Relaxed point defects in Te3ScAl2As (P3m1)

Each is one defect in a periodic cell, named by the atoms that it adds and removes. Nearby atoms may have rearranged, and its site needn't be the most stable one. Unless it was free, the lattice is the bulk crystal's, which may come from another functional.

One Te vacancy (Al14As7Sc7Te20, charge -2), loosely relaxed in r2SCAN+rVV10:
48
Lattice="-8.2251 -7.1231 0 -10.2813 3.5616 0 0 0 -13.6476" pbc="T T T"
Te -14.388 -3.58 -13.56
Te -10.286 -3.583 -13.581
Te -6.195 -3.584 -13.583
Te -12.371 -0.002 -13.564
Te -8.229 -0.026 -13.565
Te -4.122 -0.018 -13.554
Te -10.293 3.537 -13.567
Sc -12.336 -4.767 -11.974
Sc -8.236 -4.774 -11.992
Sc -14.416 -1.202 -11.988
Sc -10.302 -1.202 -12
Sc -6.174 -1.215 -11.981
Sc -2.077 -1.206 -11.96
Sc -8.229 2.343 -11.991
Te -16.454 -2.414 -10.263
Te -8.248 -2.388 -10.275
Te -10.287 -5.956 -10.211
Te -12.349 -2.387 -10.23
Te -4.158 -2.413 -10.175
Te -10.296 1.157 -10.23
Te -6.176 1.163 -10.223
Al -16.477 -2.386 -7.684
Al -8.248 -2.414 -7.7
Al -10.259 -5.943 -7.619
Al -12.345 -2.39 -7.642
Al -4.21 -2.424 -7.567
Al -10.302 1.177 -7.641
Al -6.172 1.174 -7.635
As -14.393 -3.562 -6.874
As -10.284 -3.544 -6.883
As -12.372 0.006 -6.869
As -8.24 -0.015 -6.89
As -4.112 -0.01 -6.864
As -10.257 3.536 -6.872
As -6.29 -3.627 -6.808
Al -7.843 -6.731 -4.437
Al -7.07 -4.087 -4.434
Al -14.214 -3.498 -4.427
Al -9.732 -3.43 -4.449
Al -8.17 0.013 -4.445
Al -4.092 0.015 -4.417
Al -12.416 0.119 -4.43
Te -12.035 -4.663 -3.377
Te -6.18 -1.308 -3.392
Te -14.597 -1.096 -3.413
Te -1.876 -0.999 -3.366
Te -10.318 -1.054 -3.294
Te -8.029 2.371 -3.285

One As vacancy (Al14As6Sc7Te21, charge -3), loosely relaxed in r2SCAN+rVV10:
48
Lattice="-8.2251 -7.1231 0 -10.2813 3.5616 0 0 0 -13.6476" pbc="T T T"
Te -10.353 3.489 -13.562
Te -14.483 -3.596 -13.5
Te -10.324 -3.624 -13.534
Te -6.223 -3.636 -13.492
Te -12.453 -0.096 -13.484
Te -4.17 -0.067 -13.549
Te -8.275 -0.043 -13.518
Sc -12.4 -4.804 -11.967
Sc -10.331 -1.254 -11.953
Sc -8.273 -4.866 -11.901
Sc -2.102 -1.255 -11.946
Sc -6.224 -1.243 -11.935
Sc -8.328 2.356 -11.893
Sc -14.528 -1.284 -11.842
Te -10.388 -5.992 -10.247
Te -12.399 -2.451 -10.197
Te -8.283 -2.435 -10.199
Te -4.174 -2.428 -10.193
Te -10.353 1.076 -10.227
Te -6.222 1.126 -10.213
Te -16.64 -2.512 -10.019
Al -9.886 -5.86 -7.66
Al -4.154 -2.372 -7.59
Al -12.45 -2.318 -7.602
Al -8.165 -2.342 -7.592
Al -6.039 1.258 -7.616
Al -10.076 1.516 -7.638
Al -17.611 -3.007 -7.326
As -6.208 -3.707 -6.954
As -12.242 0.115 -6.975
As -3.915 0.071 -6.974
As -14.602 -3.49 -6.949
As -10.31 -3.445 -6.915
As -8.113 0.045 -6.912
Al -18.106 -3.329 -4.829
Al -14.319 -3.536 -4.56
Al -6.129 -3.479 -4.566
Al -12.242 0.104 -4.57
Al -3.961 0.086 -4.566
Al -10.175 -3.479 -4.508
Al -8.102 0.1 -4.497
Te -1.777 -1.006 -3.541
Te -14.302 -1.096 -3.365
Te -12.234 -4.664 -3.316
Te -10.196 -1.079 -3.309
Te -6.01 -1.1 -3.325
Te -8.138 -4.608 -3.244
Te -8.079 2.435 -3.223

One As vacancy (Al14As6Sc7Te21, charge -4, atomic moments summing to 0.4 μB), loosely relaxed in r2SCAN+rVV10:
48
Lattice="-8.2251 -7.1231 0 -10.2813 3.5616 0 0 0 -13.6476" pbc="T T T"
Te -14.361 -3.597 -13.506
Te -10.258 -3.551 -13.484
Te -6.167 -3.573 -13.525
Te -12.335 0.007 -13.481
Te -8.21 0.012 -13.505
Te -4.076 -0.01 -13.494
Te -10.271 3.549 -13.547
Sc -12.278 -4.777 -11.889
Sc -8.203 -4.808 -11.899
Sc -14.412 -1.223 -11.921
Sc -6.148 -1.2 -11.932
Sc -1.992 -1.17 -11.866
Sc -10.265 -1.146 -11.893
Sc -8.238 2.401 -11.898
Te -16.437 -2.385 -10.169
Te -12.326 -2.378 -10.193
Te -8.21 -2.386 -10.196
Te -4.103 -2.391 -10.193
Te -6.15 1.168 -10.19
Te -10.233 -5.953 -10.101
Te -10.254 1.204 -10.111
Al -12.369 -2.353 -7.594
Al -4.134 -2.379 -7.578
Al -8.209 -2.336 -7.59
Al -6.115 1.189 -7.578
Al -17.076 -2.739 -7.524
Al -9.756 -6.082 -7.38
Al -10.171 1.731 -7.409
As -6.192 -3.628 -6.954
As -14.486 -3.517 -6.977
As -10.278 -3.549 -6.929
As -4.012 0.038 -6.919
As -12.27 0.067 -6.936
As -8.243 0.056 -6.92
Al -0.156 -0.065 -5.414
Al -14.454 -3.593 -4.574
Al -6.243 -3.57 -4.55
Al -10.254 -3.533 -4.522
Al -4.098 -0.037 -4.512
Al -12.381 0.057 -4.53
Al -8.223 0.05 -4.514
Te -8.349 2.448 -3.469
Te -8.258 -4.817 -3.434
Te -12.356 -4.723 -3.356
Te -14.425 -1.194 -3.359
Te -6.192 -1.184 -3.311
Te -2.034 -1.156 -3.347
Te -10.302 -1.144 -3.318

One Sc vacancy (Al14As7Sc6Te21, charge -3), relaxed in r2SCAN+rVV10:
48
Lattice="-8.2251 -7.1231 0 -10.2813 3.5616 0 0 0 -13.6476" pbc="T T T"
Te -10.324 -3.558 -13.596
Te -6.184 -3.579 -13.582
Te -10.279 3.555 -13.597
Te -14.398 -3.578 -13.536
Te -12.343 -0.006 -13.492
Te -8.216 -0.011 -13.53
Te -4.118 -0.008 -13.541
Sc -12.248 -4.745 -11.985
Sc -10.258 -1.296 -11.999
Sc -6.184 -1.286 -11.999
Sc -14.499 -1.17 -11.999
Sc -1.981 -1.123 -12.005
Sc -8.283 2.437 -12.002
Te -10.185 -5.889 -10.252
Te -8.219 -2.497 -10.26
Te -12.375 -2.374 -10.22
Te -4.079 -2.362 -10.224
Te -16.544 -2.344 -10.24
Te -10.281 1.145 -10.224
Te -6.173 1.171 -10.25
Al -8.229 -2.341 -7.753
Al -10.312 -5.955 -7.742
Al -16.423 -2.395 -7.733
Al -12.326 -2.39 -7.67
Al -4.135 -2.384 -7.672
Al -10.283 1.207 -7.676
Al -6.172 1.185 -7.7
As -8.227 -7.102 -6.87
As -14.382 -3.564 -6.857
As -10.267 -3.563 -6.878
As -6.185 -3.562 -6.878
As -12.339 0.006 -6.872
As -8.231 0.02 -6.87
As -4.125 -0.003 -6.866
Al -8.223 -7.106 -4.451
Al -10.27 -3.554 -4.459
Al -6.176 -3.556 -4.46
Al -12.332 0.006 -4.453
Al -8.223 0.025 -4.455
Al -14.38 -3.563 -4.44
Al -4.119 0.001 -4.45
Te -12.32 -4.743 -3.221
Te -8.22 -4.729 -3.211
Te -14.388 -1.167 -3.229
Te -10.274 -1.17 -3.228
Te -6.176 -1.174 -3.228
Te -2.051 -1.178 -3.227
Te -8.223 2.397 -3.213

One Sc vacancy (Al14As7Sc6Te21, charge -2, atomic moments summing to 0.6 μB), relaxed in r2SCAN+rVV10:
48
Lattice="-8.2251 -7.1231 0 -10.2813 3.5616 0 0 0 -13.6476" pbc="T T T"
Te -8.202 -7.102 -13.57
Te -6.182 -3.576 -13.565
Te -10.317 -3.547 -13.581
Te -4.124 -0.023 -13.552
Te -14.353 -3.566 -13.534
Te -12.386 0.004 -13.517
Te -8.232 -0.003 -13.537
Sc -12.26 -4.774 -11.956
Sc -10.267 -1.264 -11.97
Sc -6.201 -1.251 -11.974
Sc -14.479 -1.186 -11.951
Sc -1.985 -1.128 -11.995
Sc -8.263 2.424 -11.986
Te -10.18 -5.904 -10.254
Te -8.234 -2.52 -10.285
Te -16.558 -2.355 -10.254
Te -12.378 -2.393 -10.213
Te -4.088 -2.365 -10.225
Te -10.283 1.145 -10.227
Te -6.174 1.162 -10.239
Al -8.231 -2.342 -7.76
Al -10.313 -5.955 -7.735
Al -16.421 -2.393 -7.734
Al -12.325 -2.388 -7.652
Al -4.131 -2.382 -7.661
Al -10.283 1.208 -7.664
Al -6.171 1.185 -7.678
As -8.223 -7.099 -6.881
As -14.382 -3.563 -6.861
As -10.264 -3.562 -6.89
As -6.184 -3.559 -6.898
As -12.337 0.008 -6.874
As -8.23 0.018 -6.877
As -4.122 -0.002 -6.866
Al -8.218 -7.107 -4.46
Al -10.267 -3.553 -4.472
Al -6.179 -3.553 -4.479
Al -12.33 0.01 -4.453
Al -8.222 0.018 -4.46
Al -14.387 -3.564 -4.444
Al -4.115 0.002 -4.449
Te -14.394 -1.165 -3.253
Te -12.318 -4.738 -3.239
Te -8.218 -4.728 -3.231
Te -10.272 -1.172 -3.24
Te -6.173 -1.177 -3.24
Te -2.045 -1.17 -3.236
Te -8.224 2.391 -3.223

One Al vacancy (Al13As7Sc7Te21, charge -3), relaxed in r2SCAN+rVV10:
48
Lattice="-8.2251 -7.1231 0 -10.2813 3.5616 0 0 0 -13.6476" pbc="T T T"
Te -6.179 -3.573 -13.55
Te -4.113 -0.01 -13.55
Te -10.289 3.552 -13.561
Te -14.399 -3.578 -13.544
Te -10.285 -3.563 -13.544
Te -12.346 -0.006 -13.543
Te -8.234 -0.003 -13.546
Sc -12.334 -4.762 -11.972
Sc -8.23 -4.778 -11.963
Sc -14.404 -1.2 -11.971
Sc -10.286 -1.189 -11.965
Sc -6.172 -1.196 -11.978
Sc -2.045 -1.188 -11.961
Sc -8.247 2.375 -11.962
Te -10.291 -5.948 -10.221
Te -16.453 -2.386 -10.223
Te -12.343 -2.387 -10.23
Te -8.228 -2.389 -10.23
Te -4.117 -2.385 -10.231
Te -10.29 1.173 -10.218
Te -6.177 1.176 -10.233
Al -10.157 -6.005 -7.617
Al -16.567 -2.444 -7.618
Al -12.335 -2.371 -7.644
Al -8.225 -2.367 -7.641
Al -4.116 -2.377 -7.642
Al -6.16 1.188 -7.643
Al -10.278 1.328 -7.614
As -10.276 -3.565 -6.905
As -6.169 -3.568 -6.902
As -14.399 -3.546 -6.906
As -12.323 0.018 -6.906
As -8.23 0.02 -6.901
As -4.093 0.014 -6.901
As -8.216 -7.112 -6.626
Al -14.444 -3.64 -4.466
Al -10.174 -3.561 -4.465
Al -6.247 -3.593 -4.46
Al -4.029 -0.054 -4.457
Al -12.369 0.111 -4.465
Al -8.198 0.101 -4.458
Te -8.22 -4.776 -3.356
Te -12.286 -4.733 -3.362
Te -14.397 -1.202 -3.366
Te -6.157 -1.18 -3.351
Te -10.291 -1.133 -3.361
Te -1.988 -1.138 -3.372
Te -8.251 2.411 -3.36

One interstitial Te atom (Al14As7Sc7Te22, charge -2), loosely relaxed in r2SCAN+rVV10:
50
Lattice="-8.2251 -7.1231 0 -10.2813 3.5616 0 0 0 -13.6476" pbc="T T T"
Te -14.365 -3.582 -13.489
Te -10.304 -3.583 -13.512
Te -6.204 -3.536 -13.473
Te -12.347 -0.005 -13.52
Te -8.227 -0.031 -13.511
Te -4.127 -0.023 -13.493
Te -10.317 3.514 -13.484
Sc -12.323 -4.776 -11.904
Sc -8.252 -4.79 -11.931
Sc -14.421 -1.184 -11.948
Sc -10.295 -1.208 -11.94
Sc -6.189 -1.179 -11.893
Sc -2.087 -1.228 -11.9
Sc -8.209 2.359 -11.946
Te -10.284 -5.987 -10.151
Te -16.463 -2.398 -10.191
Te -12.401 -2.369 -10.233
Te -8.245 -2.441 -10.217
Te -4.154 -2.397 -10.154
Te -10.245 1.19 -10.224
Te -6.161 1.19 -10.159
Al -12.448 -2.317 -7.663
Al -10.183 1.256 -7.653
Al -10.27 -5.946 -7.56
Al -8.217 -2.475 -7.645
Al -16.443 -2.368 -7.604
Al -4.137 -2.367 -7.565
Al -6.15 1.217 -7.57
As -10.417 -3.512 -7.013
As -8.175 -0.109 -6.993
As -12.243 0.115 -7.015
As -4.106 0.015 -6.796
As -8.184 -7.073 -6.741
As -6.156 -3.593 -6.739
As -14.434 -3.538 -6.74
Al -10.807 -3.383 -4.634
Al -8.058 -0.509 -4.614
Al -11.939 0.379 -4.635
Al -4.104 0.022 -4.357
Al -8.023 -6.894 -4.245
Al -6.088 -3.847 -4.237
Al -14.665 -3.473 -4.226
Te -8.731 -4.359 -3.622
Te -13.829 -0.936 -3.644
Te -8.225 1.782 -3.579
Te -10.254 -1.155 -3.366
Te -12.546 -4.719 -3.214
Te -6.039 -1.388 -3.215
Te -1.924 -0.971 -3.229
Te -16.482 -2.363 -2.548

One interstitial As atom (Al14As8Sc7Te21, charge +1), relaxed in r2SCAN+rVV10:
50
Lattice="-8.2251 -7.1231 0 -10.2813 3.5616 0 0 0 -13.6476" pbc="T T T"
Te -10.26 -3.585 -13.568
Te -12.397 -0.057 -13.557
Te -8.241 0.053 -13.573
Te -4.073 -0.036 -13.521
Sc -8.14 -4.79 -12.055
Sc -14.513 -1.306 -12.089
Sc -10.286 -1.199 -12.004
Sc -8.249 2.459 -12.007
Sc -12.177 -4.815 -11.871
Sc -6.21 -1.045 -11.878
Sc -2.173 -1.343 -11.845
Te -12.377 -2.365 -10.287
Te -8.24 -2.409 -10.279
Te -10.251 1.163 -10.259
Te -10.187 -6.01 -10.23
Te -4.219 -2.475 -10.241
Te -16.478 -2.378 -10.226
Te -6.182 1.271 -10.234
Al -10.268 -5.922 -7.659
Al -12.344 -2.364 -7.71
Al -8.219 -2.367 -7.7
Al -4.119 -2.377 -7.671
Al -10.28 1.203 -7.681
Al -6.177 1.207 -7.657
Al -16.451 -2.363 -7.633
As -8.219 -7.11 -6.885
As -14.386 -3.537 -6.897
As -10.28 -3.532 -6.941
As -6.172 -3.54 -6.89
As -12.331 0.015 -6.932
As -8.226 0.012 -6.926
As -4.11 0.017 -6.95
Al -8.218 -7.11 -4.464
Al -14.379 -3.548 -4.476
Al -10.268 -3.524 -4.52
Al -6.165 -3.536 -4.469
Al -12.317 0.008 -4.509
Al -8.222 0.003 -4.504
Al -4.107 0.01 -4.529
Te -12.295 -4.739 -3.333
Te -8.232 -4.713 -3.303
Te -14.369 -1.157 -3.309
Te -10.271 -1.163 -3.286
Te -2.068 -1.178 -3.318
Te -6.153 -1.141 -3.301
Te -8.211 2.375 -3.302
As -16.439 -2.416 -0.34
Te -6.227 -3.248 -0.068
Te -0.287 -0.131 -0.055
Te -14.144 -3.807 -0.047

One interstitial As atom (Al14As8Sc7Te21, charge +3), relaxed in r2SCAN+rVV10:
50
Lattice="-8.2251 -7.1231 0 -10.2813 3.5616 0 0 0 -13.6476" pbc="T T T"
Te -10.35 -3.591 -13.578
Te -8.173 -0.06 -13.594
Te -12.359 0.048 -13.582
Te -4.115 0.013 -13.507
Sc -8.285 -4.7 -11.964
Sc -14.358 -1.182 -11.979
Sc -10.287 -1.196 -12.004
Sc -8.241 2.29 -11.966
Sc -12.2 -4.814 -11.806
Sc -2.182 -1.287 -11.827
Sc -6.176 -1.046 -11.829
Te -16.466 -2.397 -10.331
Te -12.337 -2.367 -10.261
Te -8.234 -2.367 -10.25
Te -10.289 1.163 -10.256
Te -10.22 -5.994 -10.193
Te -4.185 -2.431 -10.208
Te -6.173 1.247 -10.196
Al -16.451 -2.375 -7.708
Al -12.348 -2.37 -7.667
Al -8.229 -2.379 -7.659
Al -10.276 1.191 -7.661
Al -10.275 -5.931 -7.6
Al -4.117 -2.384 -7.61
Al -6.178 1.186 -7.602
As -18.489 -3.554 -6.928
As -6.177 -3.567 -6.93
As -14.399 -3.545 -6.934
As -10.291 -3.541 -6.918
As -12.325 0.009 -6.918
As -8.232 -0.003 -6.907
As -4.11 0.005 -6.911
Al -8.222 -7.121 -4.51
Al -14.381 -3.552 -4.516
Al -10.323 -3.514 -4.495
Al -6.169 -3.548 -4.511
Al -8.226 -0.051 -4.483
Al -12.277 0.032 -4.494
Al -4.106 0.005 -4.488
Te -8.248 -4.719 -3.362
Te -14.361 -1.156 -3.362
Te -8.212 2.363 -3.358
Te -12.34 -4.737 -3.307
Te -6.148 -1.182 -3.297
Te -2.044 -1.162 -3.299
Te -10.276 -1.172 -3.243
As -16.424 -2.383 -0.92
Te -14.325 -3.645 -0.018
Te -6.23 -3.465 -0.022
Te -0.052 -0.04 -0.019

One interstitial As atom (Al14As8Sc7Te21, charge -1), relaxed in r2SCAN+rVV10:
50
Lattice="-8.2251 -7.1231 0 -10.2813 3.5616 0 0 0 -13.6476" pbc="T T T"
Te -6.154 -3.541 -13.645
Te -8.25 -0.087 -13.553
Te -4.163 0.026 -13.63
Te -14.337 -3.505 -13.547
Sc -8.24 -4.657 -12.083
Sc -2.139 -1.215 -12.074
Sc -12.32 -4.761 -12.01
Sc -10.339 -1.233 -12.035
Sc -6.161 -1.207 -12.021
Sc -14.382 -1.139 -12.033
Sc -8.158 2.329 -12.046
Te -16.456 -2.367 -10.423
Te -10.307 1.173 -10.411
Te -10.245 -5.953 -10.331
Te -12.36 -2.379 -10.267
Te -8.246 -2.365 -10.3
Te -4.121 -2.372 -10.277
Te -6.153 1.17 -10.295
Al -16.435 -2.411 -7.843
Al -10.271 1.191 -7.833
Al -10.314 -5.911 -7.731
Al -12.333 -2.356 -7.686
Al -8.197 -2.375 -7.719
Al -4.127 -2.375 -7.692
Al -6.183 1.2 -7.714
As -8.225 -7.109 -7.196
As -6.176 -3.612 -6.988
As -14.387 -3.544 -6.986
As -10.258 -3.536 -6.968
As -12.328 0.047 -6.963
As -8.239 0.011 -7.004
As -4.112 0.013 -6.956
As -9.209 2.947 -5.056
Al -14.926 -3.613 -4.578
Al -6.227 -3.556 -4.551
Al -8.453 0.481 -4.596
Al -10.304 -3.527 -4.541
Al -12.397 0.041 -4.523
Al -4.152 0.083 -4.516
Te -6.288 -1.115 -3.566
Te -12.444 -4.608 -3.52
Te -14.48 -1.226 -3.422
Te -10.305 -1.08 -3.422
Te -8.278 -4.51 -3.191
Te -2.306 -1.246 -3.168
Al -10.133 3.444 -2.829
Te -7.735 2.067 -2.51
Te -8.241 -7.113 -0.045
Te -10.331 -3.566 -0.01
Te -12.342 -0.006 -0.004

One interstitial As atom (Al14As8Sc7Te21, charge -3), relaxed in r2SCAN+rVV10:
50
Lattice="-8.2251 -7.1231 0 -10.2813 3.5616 0 0 0 -13.6476" pbc="T T T"
Te -10.339 -3.592 -13.598
Te -8.245 0.018 -13.573
Te -4.149 -0.028 -13.551
Te -14.457 -3.596 -13.451
Te -6.21 -3.588 -13.547
Te -0.053 -0.02 -13.53
Te -12.413 0.054 -13.466
Sc -10.34 -1.186 -12.053
Sc -12.367 -4.772 -11.964
Sc -8.257 -4.766 -11.967
Sc -6.194 -1.224 -11.973
Sc -14.465 -1.189 -11.873
Sc -2.121 -1.179 -11.897
Sc -8.284 2.368 -11.921
Te -8.363 -2.345 -10.359
Te -6.186 1.123 -10.258
Te -10.31 -5.929 -10.207
Te -12.363 -2.404 -10.231
Te -10.321 1.168 -10.246
Te -16.481 -2.392 -10.131
Te -4.156 -2.415 -10.134
Al -8.684 -2.146 -7.815
Al -6.02 1.017 -7.689
Al -10.203 1.346 -7.676
Al -10.276 -5.977 -7.624
Al -12.442 -2.396 -7.628
Al -4.201 -2.729 -7.453
Al -16.277 -2.125 -7.459
As -6.69 -3.24 -7.25
As -8.22 0.117 -6.971
As -8.131 -6.977 -6.907
As -14.357 -3.797 -6.928
As -10.432 -3.596 -6.879
As -4.02 -0.225 -6.927
As -12.119 0.018 -6.932
As -14.787 -1.033 -5.579
Al -6.436 -3.414 -4.861
Al -8.138 0.046 -4.554
Al -10.256 -3.581 -4.452
Al -14.301 -3.279 -4.473
Al -12.539 -0.264 -4.484
Al -3.999 -0.082 -4.521
Al -10.257 3.523 -4.499
Te -12.296 -4.847 -3.366
Te -1.997 -1.327 -3.358
Te -10.135 -1.167 -3.402
Te -6.12 -1.213 -3.382
Te -8.145 2.43 -3.363
Te -8.156 -4.757 -3.336
Te -13.719 -1.563 -2.517

One interstitial As atom (Al14As8Sc7Te21, charge -2, atomic moments summing to 0.5 μB), loosely relaxed in r2SCAN+rVV10:
50
Lattice="-8.2251 -7.1231 0 -10.2813 3.5616 0 0 0 -13.6476" pbc="T T T"
Te -10.317 -3.601 -13.603
Te -6.193 -3.596 -13.565
Te -8.253 -0.001 -13.6
Te -4.132 -0.028 -13.588
Te -0.032 -0.026 -13.57
Te -14.429 -3.628 -13.481
Te -12.374 0.007 -13.488
Sc -12.338 -4.786 -11.979
Sc -8.239 -4.777 -11.991
Sc -10.306 -1.214 -12.037
Sc -6.191 -1.214 -12.019
Sc -2.091 -1.183 -11.958
Sc -8.28 2.347 -11.952
Sc -14.449 -1.223 -11.91
Te -8.302 -2.374 -10.351
Te -6.182 1.124 -10.286
Te -10.322 1.155 -10.26
Te -10.291 -5.946 -10.231
Te -16.478 -2.417 -10.167
Te -12.348 -2.413 -10.242
Te -4.14 -2.4 -10.224
Al -8.463 -2.22 -7.806
Al -10.254 -5.941 -7.656
Al -12.399 -2.396 -7.654
Al -6.081 1.084 -7.722
Al -10.267 1.273 -7.691
Al -4.122 -2.51 -7.611
Al -16.311 -2.276 -7.523
As -6.444 -3.36 -7.17
As -8.232 0.089 -6.97
As -8.165 -7.04 -6.909
As -14.344 -3.741 -6.914
As -10.345 -3.56 -6.915
As -4.044 -0.102 -6.942
As -12.237 0.006 -6.901
As -14.823 -1.098 -5.156
Al -6.469 -3.398 -4.729
Al -8.184 0.061 -4.552
Al -10.3 -3.553 -4.487
Al -4.052 -0.055 -4.528
Al -10.292 3.55 -4.493
Al -14.362 -3.392 -4.425
Al -12.553 -0.183 -4.43
Te -12.323 -4.815 -3.359
Te -10.2 -1.147 -3.407
Te -8.249 -4.737 -3.31
Te -2.05 -1.273 -3.336
Te -6.168 -1.159 -3.348
Te -8.207 2.429 -3.322
Te -13.806 -1.471 -2.447

One interstitial Sc atom (Al14As7Sc8Te21, charge +3), relaxed in r2SCAN+rVV10:
50
Lattice="-8.2251 -7.1231 0 -10.2813 3.5616 0 0 0 -13.6476" pbc="T T T"
Te -14.4 -3.62 -13.578
Te -10.316 -3.609 -13.607
Te -6.216 -3.543 -13.588
Te -0.094 -0.068 -13.573
Te -12.409 -0.036 -13.603
Te -8.255 -0.006 -13.603
Te -4.158 -0.032 -13.59
Sc -12.272 -4.833 -11.951
Sc -10.323 -1.22 -12.03
Sc -6.231 -1.107 -11.953
Sc -8.329 -4.731 -11.907
Sc -2.201 -1.296 -11.944
Sc -14.37 -1.2 -11.909
Sc -8.281 2.268 -11.9
Te -16.5 -2.409 -10.278
Te -12.344 -2.431 -10.264
Te -8.275 -2.372 -10.258
Te -10.367 1.133 -10.256
Te -10.309 -6.021 -10.239
Te -4.216 -2.408 -10.24
Te -6.184 1.191 -10.233
Al -10.309 -5.941 -7.651
Al -16.471 -2.382 -7.698
Al -12.348 -2.387 -7.68
Al -8.247 -2.374 -7.672
Al -4.128 -2.382 -7.651
Al -10.314 1.172 -7.673
Al -6.191 1.173 -7.645
As -14.406 -3.559 -6.962
As -6.189 -3.56 -6.956
As -0.021 -0.003 -6.965
As -10.29 -3.56 -6.894
As -12.359 -0.013 -6.893
As -8.252 0.006 -6.897
As -4.131 -0.001 -6.906
Al -14.368 -3.576 -4.56
Al -6.174 -3.523 -4.553
Al -0.057 -0.02 -4.562
Al -10.37 -3.518 -4.467
Al -8.24 -0.093 -4.474
Al -12.281 0.036 -4.466
Al -4.123 -0.001 -4.485
Te -8.221 -4.749 -3.376
Te -14.416 -1.193 -3.36
Te -8.239 2.398 -3.391
Te -12.369 -4.748 -3.265
Te -6.164 -1.192 -3.267
Te -2.063 -1.165 -3.264
Te -10.29 -1.179 -3.206
Sc -16.509 -2.412 -1.212

One interstitial Sc atom (Al14As7Sc8Te21, charge +2, atomic moments summing to 0.5 μB), relaxed in r2SCAN+rVV10:
50
Lattice="-8.2251 -7.1231 0 -10.2813 3.5616 0 0 0 -13.6476" pbc="T T T"
Te -14.373 -3.662 -13.588
Te -10.318 -3.606 -13.611
Te -6.237 -3.501 -13.581
Te -0.095 -0.064 -13.569
Te -12.403 -0.036 -13.61
Te -8.262 -0.007 -13.6
Te -4.148 -0.044 -13.579
Sc -12.285 -4.809 -11.958
Sc -14.401 -1.218 -11.964
Sc -10.328 -1.222 -12.027
Sc -8.32 -4.73 -11.918
Sc -2.19 -1.294 -11.942
Sc -6.217 -1.118 -11.948
Sc -8.269 2.275 -11.915
Te -16.505 -2.411 -10.282
Te -12.368 -2.427 -10.267
Te -8.281 -2.374 -10.258
Te -10.353 1.128 -10.254
Te -10.314 -6.014 -10.24
Te -4.206 -2.426 -10.24
Te -6.187 1.189 -10.232
Al -10.308 -5.934 -7.658
Al -16.469 -2.383 -7.703
Al -12.343 -2.385 -7.684
Al -8.248 -2.375 -7.673
Al -4.123 -2.381 -7.658
Al -10.311 1.169 -7.674
Al -6.193 1.173 -7.65
As -14.405 -3.559 -6.954
As -6.187 -3.56 -6.953
As -0.021 -0.002 -6.961
As -10.291 -3.555 -6.886
As -12.356 -0.01 -6.885
As -8.25 0.003 -6.889
As -4.13 0.001 -6.904
Al -0.051 -0.02 -4.555
Al -14.378 -3.585 -4.55
Al -10.351 -3.51 -4.456
Al -6.188 -3.537 -4.547
Al -8.235 -0.077 -4.46
Al -12.283 0.035 -4.459
Al -4.132 0.001 -4.482
Te -8.218 -4.771 -3.359
Te -14.418 -1.196 -3.372
Te -8.252 2.406 -3.368
Te -12.374 -4.749 -3.271
Te -6.171 -1.205 -3.274
Te -2.072 -1.156 -3.271
Te -10.294 -1.176 -3.207
Sc -16.479 -2.39 -1.209

One interstitial Al atom (Al15As7Sc7Te21, charge +3), loosely relaxed in r2SCAN+rVV10:
50
Lattice="-8.2251 -7.1231 0 -10.2813 3.5616 0 0 0 -13.6476" pbc="T T T"
Te -14.415 -3.585 -13.572
Te -10.258 -3.584 -13.602
Te -6.176 -3.559 -13.578
Te -12.345 -0.018 -13.564
Te -8.226 -0.016 -13.586
Te -4.133 0.036 -13.595
Te -10.328 3.516 -13.596
Sc -12.253 -4.757 -11.959
Sc -8.276 -4.841 -11.971
Sc -10.187 -1.282 -11.963
Sc -6.153 -1.074 -11.955
Sc -2.119 -1.117 -11.957
Sc -8.353 2.32 -11.955
Sc -14.396 -1.197 -11.603
Te -8.177 -2.425 -10.271
Te -10.355 1.139 -10.271
Te -6.182 1.24 -10.267
Te -10.29 -5.948 -10.204
Te -16.521 -2.44 -10.197
Te -12.269 -2.409 -10.191
Te -4.146 -2.313 -10.188
Al -8.227 -2.371 -7.681
Al -10.278 1.185 -7.682
Al -6.171 1.183 -7.68
Al -10.28 -5.935 -7.611
Al -16.468 -2.382 -7.606
Al -12.321 -2.388 -7.603
Al -4.108 -2.354 -7.599
As -14.393 -3.567 -6.915
As -10.26 -3.555 -6.873
As -6.175 -3.547 -6.912
As -12.325 0.009 -6.906
As -8.223 0.008 -6.92
As -4.116 0.024 -6.877
As -10.287 3.554 -6.878
Al -8.215 -7.115 -4.455
Al -14.389 -3.717 -4.51
Al -6.305 -3.472 -4.506
Al -8.222 0.003 -4.485
Al -4.107 0.002 -4.454
Al -12.189 0.085 -4.499
Al -10.279 -3.548 -4.45
Te -14.39 -1.175 -3.561
Te -8.226 2.371 -3.252
Te -12.322 -4.742 -3.243
Te -8.227 -4.737 -3.24
Te -10.253 -1.172 -3.235
Te -6.169 -1.157 -3.249
Te -2.046 -1.163 -3.241
Al -14.404 -1.202 -0.902
